Relaxed point defects in Sc5Au2Sb (I4/mcm)

Each is one defect in a periodic cell, named by the atoms that it adds and removes. Nearby atoms may have rearranged, and its site needn't be the most stable one. Unless it was free, the lattice is the bulk crystal's, which may come from another functional.

One Sc vacancy (Au16Sb8Sc39), relaxed in r2SCAN:
63
Lattice="-7.6053 -7.6053 0 7.6053 -7.6053 0 0 0 12.0886" pbc="T T T"
Au 1.074 -12.397 0
Au -1.08 -10.363 0
Au -4.792 -8.679 0
Au 2.758 -8.685 0
Sc 0 -7.605 0
Au -2.758 -6.525 0
Au 4.792 -6.532 0
Au 1.08 -4.847 0
Sc -3.803 -3.803 0
Sc 3.803 -3.803 0
Au -1.074 -2.813 0
Sc -1.136 -12.654 1.718
Sc 1.146 -10.213 1.749
Sc -2.608 -8.752 1.749
Sc 5.049 -8.741 1.718
Sc -5.049 -6.47 1.718
Sc 2.608 -6.459 1.749
Sc -1.146 -4.997 1.749
Sc 1.136 -2.556 1.718
Sb 0 -7.605 3.027
Sb -3.803 -3.803 3.012
Sb 3.803 -3.803 3.012
Sb 0 0 3.037
Sc 1.183 -12.598 4.317
Sc -1.195 -10.241 4.318
Sc -4.992 -8.788 4.317
Sc 2.636 -8.8 4.318
Sc -2.636 -6.41 4.318
Sc 4.992 -6.422 4.317
Sc 1.195 -4.969 4.318
Sc -1.183 -2.613 4.317
Au -1.047 -12.456 6.044
Au 1.045 -10.359 6.044
Au 4.851 -8.652 6.044
Au -2.754 -8.65 6.044
Sc 0 -7.605 6.044
Au -4.851 -6.559 6.044
Au 2.754 -6.561 6.044
Au -1.045 -4.851 6.044
Sc -3.803 -3.803 6.044
Sc 3.803 -3.803 6.044
Au 1.047 -2.754 6.044
Sc 0 0 6.044
Sc 1.183 -12.598 7.772
Sc -1.195 -10.241 7.771
Sc -4.992 -8.788 7.772
Sc 2.636 -8.8 7.771
Sc -2.636 -6.41 7.771
Sc 4.992 -6.422 7.772
Sc 1.195 -4.969 7.771
Sc -1.183 -2.613 7.772
Sb 0 -7.605 9.062
Sb -3.803 -3.803 9.077
Sb 3.803 -3.803 9.077
Sb 0 0 9.052
Sc 1.146 -10.213 10.34
Sc -2.608 -8.752 10.34
Sc 2.608 -6.459 10.34
Sc -1.146 -4.997 10.34
Sc -1.136 -12.654 10.371
Sc 5.049 -8.741 10.371
Sc -5.049 -6.47 10.371
Sc 1.136 -2.556 10.371

One Au vacancy (Au15Sb8Sc40), relaxed in r2SCAN:
63
Lattice="-7.6053 -7.6053 0 7.6053 -7.6053 0 0 0 12.0886" pbc="T T T"
Sc -0.008 -15.194 0
Au 1.074 -12.405 0
Sc -3.786 -11.416 0
Au -0.997 -10.334 0
Au -4.857 -8.66 0
Sc -0.089 -7.602 0
Au -2.768 -6.571 0
Au 4.827 -6.581 0
Au 1.051 -4.914 0
Sc -3.799 -3.892 0
Au -1.111 -2.752 0
Sc -1.17 -12.578 1.731
Sc -2.639 -8.803 1.729
Sc 4.974 -8.76 1.726
Sc -5.001 -6.441 1.729
Sc 2.648 -6.434 1.726
Sc -1.172 -4.975 1.73
Sc 1.175 -2.628 1.7
Sc 1.166 -10.242 1.77
Sb 3.789 -11.371 3.003
Sb 0.037 -7.618 3.003
Sb 7.597 -7.611 3.017
Sb 3.797 -3.811 3.017
Sc 1.179 -12.585 4.32
Sc -1.177 -10.229 4.32
Sc -4.987 -8.789 4.323
Sc 2.633 -8.774 4.33
Sc -2.619 -6.422 4.317
Sc 4.978 -6.43 4.307
Sc 1.181 -4.982 4.31
Sc -1.179 -2.621 4.31
Au -1.052 -12.46 6.044
Sc 3.802 -11.403 6.044
Au 1.05 -10.358 6.044
Au 4.86 -8.654 6.044
Au -2.749 -8.65 6.044
Sc 0.005 -7.606 6.044
Sc 7.603 -7.603 6.044
Au -4.847 -6.552 6.044
Au 2.754 -6.548 6.044
Au -1.049 -4.851 6.044
Sc 3.805 -3.805 6.044
Au 1.045 -2.757 6.044
Sc 1.179 -12.585 7.768
Sc -1.177 -10.229 7.768
Sc -4.987 -8.789 7.765
Sc 2.633 -8.774 7.759
Sc -2.619 -6.422 7.772
Sc 4.978 -6.43 7.781
Sc 1.181 -4.982 7.778
Sc -1.179 -2.621 7.778
Sb 3.789 -11.371 9.085
Sb 0.037 -7.618 9.085
Sb 7.597 -7.611 9.071
Sb 3.797 -3.811 9.071
Sc 1.166 -10.242 10.318
Sc -1.17 -12.578 10.358
Sc -2.639 -8.803 10.359
Sc 4.974 -8.76 10.363
Sc -5.001 -6.441 10.359
Sc 2.648 -6.434 10.363
Sc -1.172 -4.975 10.358
Sc 1.175 -2.628 10.388

One Sb vacancy (Au16Sb7Sc40), relaxed in r2SCAN:
63
Lattice="-7.6053 -7.6053 0 7.6053 -7.6053 0 0 0 12.0886" pbc="T T T"
Sc -3.803 -3.803 0.004
Sc 3.803 -3.803 0.004
Au 1.037 -12.489 0.119
Au -4.883 -8.642 0.119
Au 4.883 -6.569 0.119
Au -1.037 -2.722 0.119
Sc 0 0 0.204
Sc 1.179 -10.182 1.711
Sc -2.576 -8.785 1.711
Sc 2.576 -6.426 1.711
Sc -1.179 -5.029 1.711
Sc -1.213 -12.502 1.766
Sc 4.897 -8.819 1.766
Sc -4.897 -6.392 1.766
Sc 1.213 -2.709 1.766
Sb 0 -7.605 3.022
Sb -3.803 -3.803 3.022
Sb 3.803 -3.803 3.022
Sc 1.213 -12.502 4.278
Sc -1.179 -10.182 4.333
Sc -4.897 -8.819 4.278
Sc 2.576 -8.785 4.333
Sc -2.576 -6.426 4.333
Sc 4.897 -6.392 4.278
Sc 1.179 -5.029 4.333
Sc -1.213 -2.709 4.278
Sc 0 0 5.84
Au -1.037 -12.489 5.926
Au 4.883 -8.642 5.926
Au -4.883 -6.569 5.926
Au 1.037 -2.722 5.926
Sc -3.803 -3.803 6.041
Sc 3.803 -3.803 6.041
Au 1.049 -10.36 6.087
Au -2.755 -8.654 6.087
Sc 0 -7.605 6.109
Au 2.755 -6.556 6.087
Au -1.049 -4.85 6.087
Sc 1.169 -12.651 7.724
Sc -5.046 -8.774 7.724
Sc 5.046 -6.437 7.724
Sc -1.169 -2.56 7.724
Sc -1.186 -10.278 7.774
Sc 2.673 -8.791 7.774
Sc -2.673 -6.419 7.774
Sc 1.186 -4.933 7.774
Sb 0 -7.605 9.066
Sb -3.803 -3.803 9.066
Sb 3.803 -3.803 9.066
Sb 0 0 9.066
Sc -1.169 -12.651 10.409
Sc 1.186 -10.278 10.359
Sc -2.673 -8.791 10.359
Sc 5.046 -8.774 10.409
Sc -5.046 -6.437 10.409
Sc 2.673 -6.419 10.359
Sc -1.186 -4.933 10.359
Sc 1.169 -2.56 10.409
Au -1.049 -10.36 12.046
Au 2.755 -8.654 12.046
Sc 0 -7.605 12.023
Au -2.755 -6.556 12.046
Au 1.049 -4.85 12.046
